Relaxed point defects in Li3Ga2N3 (P63mc)

Each is one defect in a periodic cell, named by the atoms that it adds and removes. Nearby atoms may have rearranged, and its site needn't be the most stable one. Unless it was free, the lattice is the bulk crystal's, which may come from another functional.

One interstitial N atom (Ga28Li42N43, charge +3), loosely relaxed in r2SCAN:
113
Lattice="6.5741 5.6933 0 8.2176 -2.8467 0 3.287 0 -16.482" pbc="T T T"
Ga 11.529 -0.989 -16.242
Ga 11.488 4.777 -16.243
Ga 8.236 -0.976 -15.872
Ga 16.288 1.805 -15.94
Ga 6.574 1.884 -15.873
Ga 9.856 1.891 -15.857
Ga 13.111 1.92 -15.874
Li 9.563 5.504 -14.541
Li 9.984 -0.052 -14.356
Li 6.608 0.007 -14.367
Li 13.154 0.011 -14.376
N 4.561 0.719 -14.434
Li 11.49 2.977 -14.376
Li 8.239 2.827 -14.317
Li 14.763 2.849 -14.34
N 16.335 1.838 -13.957
N 11.782 -1.332 -13.914
N 8.275 -0.956 -13.928
N 4.753 -0.548 -13.927
N 6.61 1.9 -13.895
N 9.917 1.905 -13.917
N 13.094 1.945 -13.928
Li 8.29 0.914 -13.305
Li 14.74 0.969 -13.29
Li 9.821 -2.019 -13.15
Li 11.536 1.142 -13.127
Li 9.761 3.813 -13.13
Li 13.273 3.781 -13.115
Li 5.239 1.134 -12.723
Li 8.27 -0.885 -11.905
Li 9.836 1.886 -11.904
Li 13.199 1.888 -11.893
Li 6.892 2.063 -11.901
Li 8.153 4.707 -11.897
Li 11.485 -0.992 -11.804
Li 11.448 4.762 -11.789
N 11.523 0.941 -10.965
N 13.147 3.82 -10.972
N 9.865 -1.89 -10.948
N 4.932 0.953 -10.855
N 8.247 0.97 -10.914
N 6.596 3.808 -10.92
N 9.862 3.806 -10.943
Ga 11.521 2.843 -10.157
Ga 14.797 2.874 -10.151
Ga 3.263 0.001 -10.114
Ga 6.599 0.029 -10.14
Ga 9.875 0.022 -10.134
Ga 13.184 0.013 -10.139
Ga 8.262 2.876 -10.096
N 11.51 2.855 -8.258
N 14.794 2.862 -8.252
N 3.281 0.007 -8.227
N 6.584 0.009 -8.243
N 9.871 0.009 -8.241
N 13.157 0.017 -8.243
N 8.23 2.859 -8.217
Ga 9.856 -1.889 -7.587
Ga 4.934 0.959 -7.605
Ga 8.223 0.951 -7.589
Ga 11.512 0.957 -7.595
Ga 6.577 3.809 -7.594
Ga 9.874 3.802 -7.582
Ga 13.149 3.803 -7.601
Li 3.284 0.012 -6.056
Li 6.574 0.004 -6.063
Li 4.932 2.856 -6.059
Li 8.223 2.853 -6.055
Li 9.867 0.009 -6.049
Li 11.508 2.849 -6.044
Li 14.786 2.853 -6.048
N 9.856 -1.892 -5.672
N 8.218 0.95 -5.678
N 4.93 0.956 -5.693
N 11.506 0.955 -5.685
N 6.576 3.8 -5.681
N 9.864 3.802 -5.672
N 13.145 3.801 -5.686
Li 8.213 -0.95 -5.098
Li 4.924 -0.942 -5.104
Li 3.287 1.9 -5.09
Li 6.576 1.892 -5.11
Li 9.858 1.897 -5.077
Li 13.149 1.898 -5.078
Li 8.214 4.746 -5.092
Li 6.533 -1.878 -3.787
Li 9.863 -1.893 -3.764
Li 8.209 0.937 -3.776
Li 4.936 0.956 -3.795
Li 11.517 0.955 -3.786
Li 6.565 3.755 -3.787
Li 9.852 3.8 -3.77
N 4.93 -0.948 -2.676
N 3.287 1.892 -2.687
N 6.566 1.886 -2.671
N 9.848 1.891 -2.682
N 13.11 1.875 -2.702
N 8.213 -0.951 -2.608
N 8.213 4.735 -2.615
Ga 14.727 2.804 -2.052
Ga 3.314 0.011 -1.992
Ga 6.545 0.005 -1.98
Ga 9.894 0.012 -1.993
Ga 4.92 2.823 -1.98
Ga 8.206 2.806 -1.988
Ga 11.479 2.841 -1.985
N 14.694 2.784 -0.088
N 3.303 -0.005 -0.022
N 6.586 -0.016 -0.001
N 9.871 0.005 -0.019
N 4.918 2.788 -0.032
N 11.45 2.839 -0.042
N 8.187 2.855 -0.016

One interstitial N atom (Ga28Li42N43, charge -1), loosely relaxed in r2SCAN:
113
Lattice="6.5741 5.6933 0 8.2176 -2.8467 0 3.287 0 -16.482" pbc="T T T"
N 11.504 2.861 -16.48
N 14.792 2.858 -16.48
Ga 11.495 -0.932 -15.861
Ga 6.585 1.919 -15.854
Ga 8.211 -0.933 -15.833
Ga 9.861 1.919 -15.833
Ga 13.146 1.917 -15.836
Ga 16.441 1.916 -15.834
Ga 11.504 4.767 -15.829
Li 3.296 0.028 -14.273
Li 6.565 0.034 -14.271
Li 9.854 0.027 -14.299
Li 13.145 0.031 -14.306
Li 8.234 2.878 -14.281
Li 11.502 2.875 -14.272
Li 14.779 2.867 -14.276
N 11.479 -0.91 -13.965
N 6.597 1.938 -13.958
N 8.212 -0.93 -13.91
N 9.86 1.921 -13.91
N 13.144 1.923 -13.915
N 16.44 1.924 -13.915
N 11.504 4.781 -13.906
Li 9.861 -1.884 -13.316
Li 8.218 0.959 -13.287
Li 11.5 0.975 -13.268
Li 14.795 0.971 -13.278
Li 4.923 1.055 -13.308
Li 9.885 3.822 -13.223
Li 13.124 3.834 -13.237
Li 11.415 -0.927 -11.995
Li 6.63 1.933 -11.995
Li 13.156 1.956 -11.967
Li 8.227 4.743 -11.954
Li 8.24 -0.967 -11.945
Li 4.928 -0.681 -11.89
Li 9.843 1.901 -11.935
N 4.911 1.41 -11.365
N 9.902 -1.908 -10.866
N 8.194 0.881 -10.877
N 11.439 1.049 -10.921
N 9.777 3.735 -10.908
N 13.221 3.711 -10.902
N 6.646 3.844 -10.917
Ga 13.135 0.12 -10.278
N 4.943 0.426 -10.232
Ga 8.183 2.789 -10.15
Ga 11.477 2.894 -10.172
Ga 9.89 0.007 -10.143
Ga 14.834 2.817 -10.145
Ga 3.171 -0.164 -10.025
Ga 6.704 -0.184 -10.026
N 13.15 0.015 -8.316
N 9.88 -0.034 -8.212
N 8.212 2.78 -8.214
N 11.502 2.843 -8.224
N 14.795 2.806 -8.209
N 3.179 -0.091 -8.119
N 6.689 -0.104 -8.12
Ga 4.935 0.891 -7.78
Ga 11.515 0.924 -7.615
Ga 6.578 3.753 -7.606
Ga 9.832 -1.927 -7.544
Ga 8.251 0.904 -7.542
Ga 9.841 3.73 -7.549
Ga 13.16 3.724 -7.542
Li 3.293 -0.029 -6.092
Li 6.571 -0.037 -6.09
Li 4.932 2.784 -6.117
Li 9.873 -0.025 -6.001
Li 8.211 2.812 -5.997
Li 11.5 2.806 -6.003
Li 14.795 2.804 -5.994
N 4.933 0.913 -5.748
N 11.518 0.912 -5.677
N 6.572 3.754 -5.671
N 9.847 -1.917 -5.621
N 8.232 0.922 -5.619
N 9.859 3.749 -5.625
N 13.144 3.74 -5.622
Li 4.931 -0.967 -5.073
Li 3.306 1.855 -5.083
Li 6.556 1.851 -5.08
Li 8.199 -0.97 -5.006
Li 13.151 1.837 -5.044
Li 9.865 1.867 -5.004
Li 8.235 4.725 -5.02
Li 4.928 0.927 -3.767
Li 6.553 -1.932 -3.715
Li 9.869 -1.895 -3.712
Li 8.199 0.947 -3.709
Li 11.516 0.911 -3.734
Li 6.581 3.76 -3.737
Li 9.879 3.785 -3.711
N 4.929 -0.957 -2.669
N 8.214 -0.953 -2.661
N 3.292 1.892 -2.67
N 6.575 1.894 -2.674
N 9.863 1.893 -2.669
N 13.147 1.888 -2.673
N 8.22 4.738 -2.673
Ga 3.288 -0.008 -1.925
Ga 6.563 -0.005 -1.926
Ga 9.859 -0.002 -1.925
Ga 4.936 2.839 -1.926
Ga 8.218 2.845 -1.92
Ga 11.503 2.829 -1.92
Ga 14.791 2.833 -1.928
N 8.216 -2.839 -0.009
N 3.286 0.009 -0.006
N 6.558 0.019 -0.009
N 9.86 0.017 -0.01
N 4.939 2.865 -0.011

One interstitial N atom (Ga28Li42N43, charge -3), loosely relaxed in r2SCAN:
113
Lattice="6.5741 5.6933 0 8.2176 -2.8467 0 3.287 0 -16.482" pbc="T T T"
Ga 8.21 -0.953 -15.82
Ga 11.498 -0.947 -15.823
Ga 6.569 1.898 -15.818
Ga 9.853 1.898 -15.825
Ga 13.143 1.891 -15.827
Ga 16.439 1.898 -15.821
Ga 11.505 4.746 -15.827
Li 9.848 -0.003 -14.251
Li 11.499 2.846 -14.274
Li 14.791 2.841 -14.252
Li 3.285 0.005 -14.248
Li 6.571 0 -14.243
Li 13.142 -0.003 -14.24
Li 8.21 2.848 -14.243
N 8.208 -0.959 -13.916
N 11.493 -0.943 -13.919
N 6.568 1.898 -13.912
N 9.856 1.903 -13.923
N 13.135 1.894 -13.927
N 16.442 1.9 -13.918
N 11.506 4.739 -13.925
Li 9.855 -1.897 -13.189
Li 4.913 0.938 -13.21
Li 8.225 0.944 -13.204
Li 11.484 0.96 -13.224
Li 14.785 0.971 -13.21
Li 9.874 3.803 -13.221
Li 13.141 3.778 -13.223
Li 8.166 -0.931 -11.911
Li 11.537 -0.922 -11.917
Li 6.558 1.913 -11.893
Li 9.829 1.93 -11.914
Li 13.125 1.859 -11.918
Li 8.22 4.7 -11.913
Li 11.546 4.751 -11.912
N 4.815 0.887 -11.098
N 8.319 0.889 -11.085
N 14.786 1.085 -11.109
N 11.512 0.963 -10.952
N 9.858 3.776 -10.951
N 13.13 3.807 -10.951
N 9.863 -1.894 -10.949
Ga 3.287 -0.016 -10.232
Ga 9.877 0.014 -10.229
Ga 11.503 2.856 -10.184
Ga 14.771 2.858 -10.234
Ga 13.24 -0.035 -10.083
Ga 6.564 0.148 -10.082
Ga 8.113 2.776 -10.078
N 6.546 1.934 -9.252
N 9.762 0.008 -8.286
N 3.349 0.084 -8.289
N 14.843 2.747 -8.29
N 6.584 -0.287 -8.166
N 12.872 0.165 -8.156
N 11.51 2.857 -8.245
N 8.497 2.962 -8.154
Ga 6.592 3.633 -7.751
Ga 9.864 -1.9 -7.685
Ga 5.042 1.047 -7.74
Ga 8.101 0.991 -7.719
Ga 11.323 1.019 -7.589
Ga 13.189 3.622 -7.602
Ga 10.002 3.91 -7.594
Li 6.562 -0.08 -6.169
Li 4.861 2.901 -6.172
Li 8.293 2.877 -6.167
Li 9.784 0 -6.106
Li 3.332 0.068 -6.119
Li 14.83 2.768 -6.129
Li 11.507 2.849 -5.968
N 9.862 -1.901 -5.724
N 8.182 0.947 -5.722
N 4.953 0.981 -5.735
N 6.589 3.757 -5.738
N 11.417 0.97 -5.624
N 13.176 3.715 -5.636
N 9.919 3.861 -5.629
Li 6.574 1.896 -5.28
Li 8.199 -0.983 -5.132
Li 4.967 -0.91 -5.071
Li 13.165 1.845 -5.074
Li 3.276 1.926 -5.127
Li 9.807 1.91 -5.063
Li 8.248 4.739 -5.134
Li 9.86 -1.901 -3.79
Li 8.131 0.944 -3.8
Li 4.974 1.02 -3.804
Li 6.61 3.722 -3.807
Li 6.585 -1.932 -3.744
Li 11.468 0.957 -3.738
Li 9.881 3.826 -3.74
N 8.213 -0.954 -2.665
N 4.936 -0.946 -2.658
N 3.285 1.901 -2.668
N 9.854 1.901 -2.655
N 13.148 1.889 -2.657
N 8.221 4.743 -2.666
N 6.571 1.896 -2.642
Ga 3.291 0.008 -1.936
Ga 6.565 -0.009 -1.925
Ga 9.845 -0.006 -1.937
Ga 4.927 2.846 -1.926
Ga 8.218 2.84 -1.928
Ga 11.503 2.842 -1.926
Ga 14.795 2.83 -1.936
N 3.285 -0.001 -0.009
N 6.565 -0.005 -0.002
N 9.854 -0.007 -0.01
N 4.922 2.844 -0.003
N 8.212 2.843 -0.007
N 11.501 2.839 -0.004
N 6.573 5.691 -0.009

One interstitial N atom (Ga28Li42N43, charge +2, atomic moments summing to 0.7 μB), loosely relaxed in r2SCAN:
113
Lattice="6.5741 5.6933 0 8.2176 -2.8467 0 3.287 0 -16.482" pbc="T T T"
N 9.87 -0.022 -16.476
Ga 11.521 -1.007 -16.101
Ga 11.468 4.783 -16.101
Ga 8.216 -0.967 -15.868
Ga 16.3 1.818 -15.933
Ga 9.856 1.886 -15.862
Ga 13.109 1.908 -15.871
Ga 6.581 1.889 -15.837
N 4.574 0.731 -14.477
Li 9.589 5.525 -14.537
Li 9.962 -0.062 -14.352
Li 11.485 2.952 -14.37
Li 6.586 0.036 -14.328
Li 13.171 -0.01 -14.347
Li 8.263 2.844 -14.304
Li 14.76 2.853 -14.336
N 11.7 -1.27 -13.957
N 4.759 -0.645 -13.95
N 16.344 1.854 -13.956
N 8.254 -0.949 -13.926
N 6.676 1.941 -13.863
N 9.926 1.891 -13.919
N 13.099 1.942 -13.927
Li 8.291 0.927 -13.325
Li 14.759 0.972 -13.312
Li 9.832 -1.999 -13.209
Li 11.545 1.087 -13.174
Li 9.79 3.824 -13.183
Li 13.231 3.804 -13.165
Li 5.231 1.139 -12.826
Li 11.49 -0.989 -11.86
Li 8.265 -0.89 -11.929
Li 9.844 1.893 -11.926
Li 13.201 1.895 -11.919
Li 6.894 2.064 -11.927
Li 8.16 4.713 -11.927
Li 11.458 4.772 -11.843
N 11.528 0.945 -10.956
N 13.153 3.818 -10.962
N 9.869 -1.887 -10.941
N 4.934 0.955 -10.884
N 8.25 0.97 -10.906
N 6.603 3.811 -10.91
N 9.869 3.808 -10.938
Ga 6.595 0.03 -10.155
Ga 13.184 0.01 -10.155
Ga 11.525 2.85 -10.164
Ga 14.8 2.872 -10.157
Ga 3.276 0.007 -10.131
Ga 9.881 0.023 -10.146
Ga 8.264 2.877 -10.106
N 11.513 2.853 -8.257
N 14.796 2.862 -8.251
N 3.285 0.006 -8.234
N 6.584 0.01 -8.248
N 9.873 0.008 -8.244
N 13.158 0.013 -8.248
N 8.234 2.859 -8.22
Ga 9.859 -1.89 -7.595
Ga 8.224 0.949 -7.597
Ga 4.935 0.957 -7.608
Ga 11.513 0.953 -7.601
Ga 6.576 3.806 -7.601
Ga 9.878 3.802 -7.59
Ga 13.15 3.803 -7.605
Li 3.285 0.008 -6.058
Li 6.574 0.002 -6.063
Li 9.866 0.006 -6.053
Li 4.932 2.852 -6.059
Li 8.222 2.85 -6.061
Li 14.787 2.85 -6.05
Li 11.508 2.846 -6.044
N 9.858 -1.894 -5.677
N 8.219 0.949 -5.681
N 4.931 0.953 -5.689
N 11.506 0.952 -5.684
N 6.576 3.798 -5.683
N 9.865 3.8 -5.675
N 13.145 3.8 -5.686
Li 4.924 -0.943 -5.088
Li 8.215 -0.949 -5.083
Li 3.287 1.898 -5.076
Li 6.576 1.892 -5.092
Li 9.857 1.898 -5.067
Li 13.148 1.896 -5.065
Li 8.214 4.746 -5.08
Li 6.537 -1.881 -3.77
Li 9.864 -1.894 -3.753
Li 4.932 0.946 -3.769
Li 8.21 0.941 -3.757
Li 11.506 0.947 -3.765
Li 6.565 3.757 -3.77
Li 9.849 3.801 -3.756
N 4.924 -0.949 -2.67
N 3.277 1.889 -2.681
N 6.563 1.885 -2.67
N 9.84 1.889 -2.677
N 13.109 1.875 -2.706
N 8.209 4.736 -2.651
N 8.208 -0.955 -2.644
Ga 3.293 0.004 -1.963
Ga 6.557 -0.005 -1.956
Ga 9.872 -0.001 -1.963
Ga 4.914 2.822 -1.965
Ga 8.201 2.823 -1.965
Ga 11.475 2.836 -1.97
Ga 14.736 2.808 -2.028
N 14.686 2.782 -0.091
N 3.282 -0.005 -0.005
N 9.858 -0.007 -0.002
N 4.917 2.796 -0.026
N 11.448 2.837 -0.032
N 8.19 2.858 -0.008

One interstitial N atom (Ga28Li42N43, charge -2, atomic moments summing to 0.8 μB), loosely relaxed in r2SCAN:
113
Lattice="6.5741 5.6933 0 8.2176 -2.8467 0 3.287 0 -16.482" pbc="T T T"
Ga 8.202 -0.947 -15.827
Ga 11.491 -0.945 -15.832
Ga 6.56 1.902 -15.828
Ga 9.844 1.901 -15.83
Ga 13.134 1.897 -15.834
Ga 16.428 1.901 -15.83
Ga 11.495 4.747 -15.835
Li 3.27 0.007 -14.267
Li 6.555 0.007 -14.263
Li 9.838 0.002 -14.267
Li 13.127 0.004 -14.258
Li 11.484 2.849 -14.281
Li 14.777 2.849 -14.268
Li 8.197 2.854 -14.262
N 8.194 -0.946 -13.914
N 11.48 -0.94 -13.924
N 6.554 1.903 -13.916
N 9.839 1.905 -13.917
N 13.123 1.902 -13.927
N 16.424 1.904 -13.922
N 11.49 4.745 -13.929
Li 13.127 3.793 -13.251
Li 9.834 -1.893 -13.218
Li 4.897 0.946 -13.237
Li 8.202 0.955 -13.233
Li 11.469 0.964 -13.237
Li 14.769 0.973 -13.234
Li 9.854 3.808 -13.241
Li 8.142 -0.919 -11.919
Li 11.495 -0.936 -11.947
Li 6.538 1.911 -11.935
Li 9.797 1.943 -11.916
Li 13.114 1.894 -11.946
Li 8.198 4.708 -11.934
Li 11.518 4.76 -11.94
N 4.813 0.91 -11.081
N 14.762 1.061 -11.077
N 8.229 0.934 -10.988
N 11.476 0.97 -10.957
N 9.838 -1.878 -10.947
N 9.831 3.789 -10.944
N 13.113 3.817 -10.944
Ga 3.27 -0.007 -10.228
Ga 9.849 0.018 -10.207
Ga 13.163 -0.003 -10.154
Ga 11.482 2.87 -10.188
Ga 14.759 2.867 -10.223
Ga 6.519 0.122 -10.09
Ga 8.078 2.814 -10.077
N 6.416 1.973 -9.122
N 9.814 -0.011 -8.271
N 3.37 0.062 -8.289
N 14.872 2.739 -8.288
N 11.535 2.864 -8.253
N 6.663 -0.271 -8.182
N 12.908 0.171 -8.187
N 8.493 2.903 -8.168
Ga 9.896 -1.916 -7.663
Ga 8.183 0.947 -7.651
Ga 5.065 1.02 -7.722
Ga 6.619 3.653 -7.712
Ga 11.349 1.028 -7.596
Ga 13.226 3.629 -7.603
Ga 10.001 3.881 -7.598
Li 4.895 2.883 -6.167
Li 6.592 -0.081 -6.148
Li 3.352 0.046 -6.11
Li 9.832 -0.02 -6.075
Li 14.852 2.773 -6.104
Li 8.305 2.86 -6.142
Li 11.533 2.849 -5.985
N 9.89 -1.913 -5.712
N 8.22 0.934 -5.695
N 4.98 0.968 -5.743
N 11.46 0.959 -5.652
N 6.609 3.75 -5.733
N 13.197 3.719 -5.648
N 9.93 3.84 -5.644
Li 6.598 1.886 -5.225
Li 8.224 -0.988 -5.095
Li 4.982 -0.924 -5.066
Li 13.185 1.846 -5.072
Li 3.309 1.909 -5.112
Li 9.842 1.902 -5.05
Li 8.267 4.73 -5.107
Li 9.881 -1.907 -3.773
Li 8.168 0.941 -3.772
Li 4.983 0.997 -3.793
Li 6.615 3.732 -3.791
Li 6.594 -1.934 -3.741
Li 11.494 0.949 -3.739
Li 9.894 3.817 -3.738
N 8.22 -0.956 -2.673
N 4.941 -0.948 -2.67
N 3.292 1.897 -2.678
N 6.577 1.893 -2.656
N 9.862 1.897 -2.668
N 13.153 1.886 -2.668
N 8.226 4.74 -2.675
Ga 3.296 0.003 -1.938
Ga 6.571 -0.011 -1.93
Ga 9.853 -0.008 -1.939
Ga 4.932 2.841 -1.931
Ga 8.221 2.839 -1.933
Ga 11.507 2.84 -1.93
Ga 14.798 2.83 -1.939
N 3.277 0.001 -0.012
N 6.558 -0.002 -0.005
N 9.848 -0.003 -0.013
N 4.915 2.846 -0.007
N 8.203 2.844 -0.01
N 11.493 2.845 -0.007
N 14.782 2.845 -0.014

One interstitial Li atom (Ga28Li43N42, charge +1), loosely relaxed in r2SCAN:
113
Lattice="6.5741 5.6933 0 8.2176 -2.8467 0 3.287 0 -16.482" pbc="T T T"
Ga 8.217 -0.938 -15.865
Ga 11.504 -0.941 -15.864
Ga 6.573 1.906 -15.867
Ga 9.862 1.907 -15.865
Ga 13.148 1.909 -15.867
Ga 16.437 1.906 -15.866
Ga 11.505 4.753 -15.859
Li 3.288 0.009 -14.315
Li 6.572 0.007 -14.318
Li 9.862 0.009 -14.316
Li 13.142 0.006 -14.322
Li 8.225 2.853 -14.324
Li 11.503 2.857 -14.317
Li 14.791 2.864 -14.323
N 8.217 -0.94 -13.936
N 11.505 -0.939 -13.936
N 6.574 1.908 -13.94
N 9.859 1.907 -13.937
N 13.149 1.907 -13.939
N 16.434 1.907 -13.938
N 11.504 4.753 -13.928
Li 14.794 0.959 -13.378
Li 9.866 -1.889 -13.329
Li 4.934 0.956 -13.326
Li 8.21 0.955 -13.337
Li 11.504 0.968 -13.33
Li 9.863 3.809 -13.321
Li 13.142 3.804 -13.322
Li 8.24 -0.962 -12.014
Li 11.517 -0.904 -12.014
Li 9.823 1.893 -12.014
Li 13.193 1.875 -12.015
Li 6.58 1.955 -12.016
Li 8.177 4.737 -12.014
Li 11.504 4.757 -11.979
N 9.831 -1.877 -10.932
N 11.511 0.928 -10.933
N 4.933 0.951 -10.898
N 8.243 0.976 -10.932
N 6.574 3.804 -10.91
N 9.866 3.811 -10.899
N 13.138 3.808 -10.899
Ga 9.866 0.014 -10.173
Ga 13.161 0.001 -10.164
Ga 3.207 0.061 -10.234
Ga 6.657 0.064 -10.234
Ga 11.508 2.764 -10.233
Ga 8.225 2.878 -10.166
Ga 14.773 2.856 -10.167
Li 4.935 -0.928 -8.925
N 3.319 -0.002 -8.267
N 6.548 -0.006 -8.268
N 11.507 2.896 -8.268
N 9.862 0.014 -8.25
N 13.14 0.038 -8.238
N 8.195 2.843 -8.239
N 14.819 2.848 -8.241
Ga 9.876 -1.89 -7.592
Ga 8.206 0.945 -7.592
Ga 11.498 0.978 -7.593
Ga 6.572 3.806 -7.58
Ga 4.93 1.048 -7.543
Ga 9.787 3.758 -7.546
Ga 13.226 3.76 -7.543
Li 3.299 0.001 -6.023
Li 6.562 0.004 -6.022
Li 9.861 0.01 -6.046
Li 8.193 2.836 -5.994
Li 14.823 2.847 -5.994
Li 4.925 2.891 -5.996
Li 11.507 2.872 -6.017
N 6.587 -1.891 -5.652
N 9.879 -1.889 -5.677
N 8.207 0.946 -5.676
N 4.928 0.972 -5.653
N 11.498 0.975 -5.677
N 6.575 3.806 -5.659
N 9.853 3.797 -5.654
Li 4.931 -0.939 -4.994
Li 8.228 -0.938 -5.022
Li 3.281 1.916 -5.024
Li 6.565 1.902 -5.005
Li 9.857 1.896 -5.023
Li 13.149 1.916 -5.005
Li 8.228 4.748 -5.005
Li 6.588 -1.886 -3.702
Li 9.868 -1.885 -3.716
Li 4.92 0.969 -3.701
Li 8.215 0.953 -3.715
Li 11.5 0.964 -3.715
Li 6.575 3.806 -3.708
Li 9.858 3.793 -3.702
N 4.932 -0.939 -2.692
N 8.22 -0.94 -2.688
N 3.287 1.909 -2.689
N 6.573 1.907 -2.689
N 9.861 1.907 -2.689
N 13.15 1.909 -2.689
N 8.22 4.753 -2.69
Ga 3.284 0.005 -1.932
Ga 6.573 0.007 -1.932
Ga 9.86 0.007 -1.932
Ga 4.929 2.855 -1.932
Ga 8.215 2.851 -1.931
Ga 11.505 2.852 -1.931
Ga 14.796 2.851 -1.931
N 8.218 -2.842 -0.014
N 3.285 0.005 -0.015
N 6.573 0.006 -0.015
N 9.859 0.007 -0.015
N 4.929 2.852 -0.016
N 8.216 2.853 -0.014
N 11.505 2.853 -0.015

One interstitial Ga atom (Ga29Li42N42, charge +3), loosely relaxed in r2SCAN:
113
Lattice="6.5741 5.6933 0 8.2176 -2.8467 0 3.287 0 -16.482" pbc="T T T"
N 6.561 -0.004 -16.464
N 9.865 -0.016 -16.464
N 13.133 -0.006 -16.46
N 8.223 2.85 -16.464
N 14.803 2.831 -16.46
N 11.508 2.853 -16.461
Ga 11.502 -0.931 -15.955
Ga 16.423 1.882 -15.955
Ga 11.523 4.734 -15.955
Ga 8.204 -0.949 -15.863
Ga 6.581 1.906 -15.864
Ga 9.866 1.883 -15.863
Ga 13.15 1.897 -15.864
Li 3.289 0.001 -14.746
Li 6.551 0.014 -14.326
Li 9.86 -0.033 -14.325
Li 13.139 -0.002 -14.34
Li 14.798 2.836 -14.336
Li 8.242 2.853 -14.329
Li 11.51 2.85 -14.336
N 8.157 -0.942 -13.934
N 9.884 1.836 -13.935
N 6.614 1.943 -13.935
N 13.148 1.896 -13.928
N 11.502 -1.077 -13.821
N 8.332 4.804 -13.823
N 11.395 4.806 -13.826
Li 8.217 0.946 -13.323
Li 14.759 0.942 -13.294
Li 11.518 0.975 -13.294
Li 5.125 1.084 -13.252
Li 9.874 3.555 -13.255
Li 13.168 3.77 -13.296
Li 9.651 -1.795 -13.248
Ga 3.29 -0.009 -12.764
Li 8.143 -0.895 -11.933
Li 11.486 -0.699 -11.857
Li 9.849 1.8 -11.935
Li 6.662 1.934 -11.934
Li 13.149 1.898 -11.949
Li 8.005 4.601 -11.861
Li 11.737 4.631 -11.861
N 9.908 -1.923 -10.984
N 4.881 0.922 -10.988
N 9.86 3.856 -10.997
N 8.216 0.949 -10.917
N 11.492 0.981 -10.907
N 6.551 3.774 -10.908
N 13.18 3.787 -10.906
Ga 3.289 0.007 -10.084
Ga 6.598 0.003 -10.121
Ga 9.85 0.027 -10.12
Ga 13.146 0.032 -10.135
Ga 8.206 2.832 -10.121
Ga 11.523 2.842 -10.137
Ga 14.775 2.84 -10.134
N 3.287 0.005 -8.215
N 6.566 0.016 -8.237
N 9.857 -0.007 -8.235
N 4.933 2.842 -8.243
N 8.233 2.856 -8.237
N 11.497 2.855 -8.245
N 14.799 2.858 -8.242
Ga 9.854 -1.896 -7.565
Ga 11.502 0.947 -7.587
Ga 4.931 0.954 -7.566
Ga 8.216 0.952 -7.579
Ga 6.578 3.8 -7.588
Ga 9.865 3.794 -7.566
Ga 13.143 3.801 -7.587
Li 3.284 0.003 -6.032
Li 6.575 -0.001 -6.026
Li 9.86 0.004 -6.025
Li 11.506 2.847 -6.028
Li 14.79 2.848 -6.026
Li 4.931 2.852 -6.032
Li 8.217 2.851 -6.023
N 9.858 -1.894 -5.659
N 4.931 0.952 -5.66
N 8.216 0.952 -5.67
N 11.504 0.951 -5.676
N 6.574 3.797 -5.676
N 9.861 3.796 -5.659
N 13.146 3.798 -5.676
Li 4.924 -0.946 -5.059
Li 3.29 1.901 -5.059
Li 6.572 1.894 -5.062
Li 9.861 1.898 -5.054
Li 13.148 1.897 -5.057
Li 8.216 -0.95 -5.048
Li 8.217 4.747 -5.045
Li 6.552 -1.89 -3.744
Li 9.878 -1.883 -3.737
Li 8.216 0.949 -3.734
Li 4.93 0.951 -3.732
Li 11.506 0.952 -3.737
Li 6.573 3.774 -3.744
Li 9.86 3.795 -3.73
N 8.217 -0.944 -2.652
N 13.143 1.895 -2.655
N 8.223 4.74 -2.653
N 4.929 -0.95 -2.638
N 3.289 1.899 -2.637
N 6.574 1.895 -2.638
N 9.861 1.897 -2.637
Ga 14.79 2.84 -2.001
Ga 3.286 -0.002 -1.939
Ga 6.569 -0.007 -1.941
Ga 9.862 -0.002 -1.938
Ga 4.931 2.841 -1.94
Ga 8.215 2.839 -1.938
Ga 11.5 2.842 -1.938
N 14.79 2.842 -0.058
